Relaxed structures: Zn(0001) on C-ended W2C(110) (ζ-Fe2N structure)

The metal film is strained to fit the substrate, and the learned potential PET-MAD placed it. DFT then relaxed the substrate's upper half and the film's two nearest planes, with the rest of the film rigid.

The interface (24 C, 48 W and 56 Zn atoms), relaxed in r2SCAN+rVV10:
128
Lattice="0 -5.1952 0 15.3576 0 0 0 0 30.8555" pbc="T T F"
C 3.2 -4.058 5.502
C 10.879 -4.058 5.502
C 7.039 -3.735 5.5
C 14.717 -3.735 5.5
W 5.256 -4.722 5.756
W 12.934 -4.722 5.756
W 1.415 -3.071 5.757
W 9.094 -3.071 5.757
W 6.268 -2.126 6.526
W 13.947 -2.126 6.526
W 2.428 -0.471 6.526
W 10.107 -0.471 6.526
W 0.01 -4.768 7.279
W 7.689 -4.768 7.279
W 3.85 -3.025 7.279
W 11.529 -3.025 7.279
W 1.103 -2.272 8.242
W 8.781 -2.272 8.242
W 4.942 -0.327 8.243
W 12.62 -0.327 8.243
C 3.019 -1.313 8.284
C 6.859 -1.285 8.284
C 10.698 -1.313 8.284
C 14.537 -1.285 8.284
W 2.243 -4.761 9.183
W 9.921 -4.761 9.183
W 6.082 -3.032 9.182
W 13.761 -3.032 9.182
W 3.537 -2.176 10.085
W 11.216 -2.176 10.085
W 7.377 -0.422 10.085
W 15.056 -0.422 10.085
W 4.7 -4.764 11.015
W 12.376 -4.749 11.021
C 2.79 -3.892 11.033
C 10.46 -3.884 11.042
C 14.306 -3.902 11.024
W 0.862 -3.036 11.014
W 8.53 -3.037 11.009
C 6.627 -3.916 11.053
C 0.116 -1.318 11.944
W 5.87 -2.199 12.015
W 13.538 -2.174 11.982
C 3.955 -1.279 11.954
C 7.79 -1.331 11.961
C 11.622 -1.275 11.95
W 2.029 -0.408 12.009
W 9.699 -0.41 12.003
W 7.077 -4.805 12.928
W 14.735 -4.792 12.881
W 3.24 -3.013 12.9
W 10.882 -2.992 12.902
W 0.604 -2.206 13.818
W 8.258 -2.227 13.845
W 4.411 -0.402 13.835
W 12.115 -0.4 13.825
W 13.268 -2.996 14.542
W 1.75 -4.784 14.591
W 5.587 -3.065 14.625
W 9.459 -4.78 14.656
C 3.663 -3.912 14.836
C 11.385 -3.877 14.791
C 15.231 -3.871 14.79
C 7.524 -3.921 14.875
W 2.974 -2.12 15.639
C 4.94 -1.374 15.637
C 8.766 -1.301 15.607
W 14.526 -0.405 15.606
W 10.732 -2.148 15.745
C 1.042 -1.282 15.722
C 12.661 -1.325 15.679
W 6.819 -0.479 15.723
Zn 4.614 -3.849 17.22
Zn 8.612 -3.742 17.187
Zn 13.119 -3.477 17.246
Zn 10.848 -4.808 17.279
Zn 2.256 -0.134 17.52
Zn 0.158 -1.899 17.601
Zn 4.563 -1.197 17.736
Zn 8.829 -1.185 17.695
Zn 12.996 -0.811 17.814
Zn 15.3 -4.404 18.11
Zn 6.743 -2.4 18.194
Zn 2.425 -2.868 18.277
Zn 6.662 -4.963 18.354
Zn 11.003 -2.413 18.4
Zn 13.901 -2.36 19.681
Zn 9.638 -4.984 19.761
Zn 5.056 -2.956 19.906
Zn 0.898 -0.749 19.898
Zn 2.976 -4.402 20.444
Zn 14.038 -4.902 20.52
Zn 7.502 -1.228 20.537
Zn 11.83 -1.042 20.493
Zn 5.186 -0.338 20.505
Zn 7.427 -3.834 20.552
Zn 11.811 -3.708 20.569
Zn 0.743 -3.264 20.553
Zn 9.628 -2.449 20.565
Zn 3.005 -1.782 20.646
Zn 11.055 -4.957 22.866
Zn 0.085 -4.585 22.866
Zn 4.473 -4.214 22.866
Zn 8.861 -3.843 22.866
Zn 13.249 -3.472 22.866
Zn 2.279 -3.101 22.866
Zn 6.667 -2.73 22.866
Zn 11.055 -2.359 22.866
Zn 0.085 -1.988 22.866
Zn 4.473 -1.617 22.866
Zn 8.861 -1.246 22.866
Zn 13.249 -0.875 22.866
Zn 2.279 -0.504 22.866
Zn 6.667 -0.132 22.866
Zn 9.592 -5.08 25.236
Zn 13.98 -4.709 25.236
Zn 3.01 -4.338 25.236
Zn 7.398 -3.967 25.236
Zn 11.786 -3.596 25.236
Zn 0.816 -3.225 25.236
Zn 5.204 -2.854 25.236
Zn 9.592 -2.483 25.236
Zn 13.98 -2.112 25.236
Zn 3.01 -1.741 25.236
Zn 7.398 -1.369 25.236
Zn 11.786 -0.998 25.236
Zn 0.816 -0.627 25.236
Zn 5.204 -0.256 25.236

The substrate's slab alone (24 C and 48 W atoms), relaxed in r2SCAN+rVV10:
72
Lattice="0 -5.1952 0 15.3576 0 0 0 0 30.8555" pbc="T T F"
C 3.2 -4.058 5.501
C 10.879 -4.058 5.501
C 7.039 -3.735 5.5
C 14.717 -3.735 5.5
W 5.256 -4.722 5.757
W 12.934 -4.722 5.757
W 1.415 -3.071 5.757
W 9.094 -3.071 5.757
W 6.268 -2.126 6.525
W 13.947 -2.126 6.525
W 2.428 -0.471 6.526
W 10.107 -0.471 6.526
W 0.01 -4.768 7.279
W 7.689 -4.768 7.279
W 3.85 -3.025 7.279
W 11.529 -3.025 7.279
W 1.103 -2.272 8.242
W 8.781 -2.272 8.242
W 4.942 -0.327 8.243
W 12.62 -0.327 8.243
C 3.019 -1.313 8.284
C 6.859 -1.285 8.284
C 10.698 -1.313 8.284
C 14.537 -1.285 8.284
W 2.243 -4.761 9.183
W 9.921 -4.761 9.183
W 6.082 -3.032 9.182
W 13.761 -3.032 9.182
W 3.537 -2.176 10.085
W 11.216 -2.176 10.085
W 7.377 -0.422 10.085
W 15.056 -0.422 10.085
W 4.701 -4.753 11.025
W 12.38 -4.753 11.025
C 2.791 -3.893 11.03
C 6.631 -3.9 11.03
C 10.47 -3.893 11.03
C 14.309 -3.9 11.03
W 0.862 -3.04 11.025
W 8.541 -3.04 11.025
W 5.87 -2.195 12.017
W 13.548 -2.195 12.017
C 0.125 -1.329 11.958
C 3.964 -1.269 11.958
C 7.804 -1.329 11.958
C 11.643 -1.269 11.958
W 2.03 -0.403 12.017
W 9.709 -0.403 12.017
W 7.099 -4.777 12.895
W 14.778 -4.777 12.895
W 3.259 -3.017 12.895
W 10.938 -3.017 12.895
W 0.534 -2.228 13.841
W 8.213 -2.228 13.841
W 4.373 -0.37 13.841
W 12.052 -0.37 13.841
W 1.724 -4.733 14.611
W 9.402 -4.733 14.611
W 5.563 -3.06 14.611
W 13.242 -3.06 14.611
C 3.64 -3.889 14.904
C 7.479 -3.904 14.904
C 11.319 -3.889 14.904
C 15.158 -3.904 14.904
W 3.026 -2.021 15.45
W 10.705 -2.021 15.45
W 6.865 -0.578 15.449
W 14.544 -0.578 15.449
C 4.966 -1.384 15.752
C 12.645 -1.384 15.752
C 1.126 -1.214 15.751
C 8.805 -1.214 15.751

The strained film alone (56 Zn atoms), relaxed in r2SCAN+rVV10:
56
Lattice="0 -5.1952 0 15.3576 0 0 0 0 30.8555" pbc="T T F"
Zn 1.933 -5.155 17.93
Zn 6.321 -4.784 17.93
Zn 10.709 -4.413 17.93
Zn 15.097 -4.042 17.93
Zn 4.127 -3.671 17.93
Zn 8.515 -3.3 17.93
Zn 12.903 -2.929 17.93
Zn 1.933 -2.558 17.93
Zn 6.321 -2.187 17.93
Zn 10.709 -1.816 17.93
Zn 15.097 -1.445 17.93
Zn 4.127 -1.074 17.93
Zn 8.515 -0.703 17.93
Zn 12.903 -0.331 17.93
Zn 4.86 -4.93 20.353
Zn 9.248 -4.559 20.353
Zn 13.636 -4.188 20.353
Zn 2.666 -3.817 20.353
Zn 7.054 -3.446 20.353
Zn 11.442 -3.075 20.353
Zn 0.472 -2.704 20.353
Zn 4.86 -2.333 20.353
Zn 9.248 -1.962 20.353
Zn 13.636 -1.59 20.353
Zn 2.666 -1.219 20.353
Zn 7.054 -0.848 20.353
Zn 11.442 -0.477 20.353
Zn 0.472 -0.106 20.353
Zn 1.928 -5.174 22.714
Zn 6.316 -4.803 22.714
Zn 10.704 -4.432 22.714
Zn 15.092 -4.061 22.714
Zn 4.122 -3.69 22.714
Zn 8.51 -3.319 22.714
Zn 12.898 -2.948 22.714
Zn 1.928 -2.577 22.714
Zn 6.316 -2.206 22.714
Zn 10.704 -1.835 22.714
Zn 15.092 -1.464 22.714
Zn 4.122 -1.093 22.714
Zn 8.51 -0.721 22.714
Zn 12.898 -0.35 22.714
Zn 4.853 -4.927 25.084
Zn 9.241 -4.556 25.084
Zn 13.629 -4.185 25.084
Zn 2.659 -3.814 25.084
Zn 7.047 -3.443 25.084
Zn 11.435 -3.072 25.084
Zn 0.465 -2.701 25.084
Zn 4.853 -2.329 25.084
Zn 9.241 -1.958 25.084
Zn 13.629 -1.587 25.084
Zn 2.659 -1.216 25.084
Zn 7.047 -0.845 25.084
Zn 11.435 -0.474 25.084
Zn 0.465 -0.103 25.084
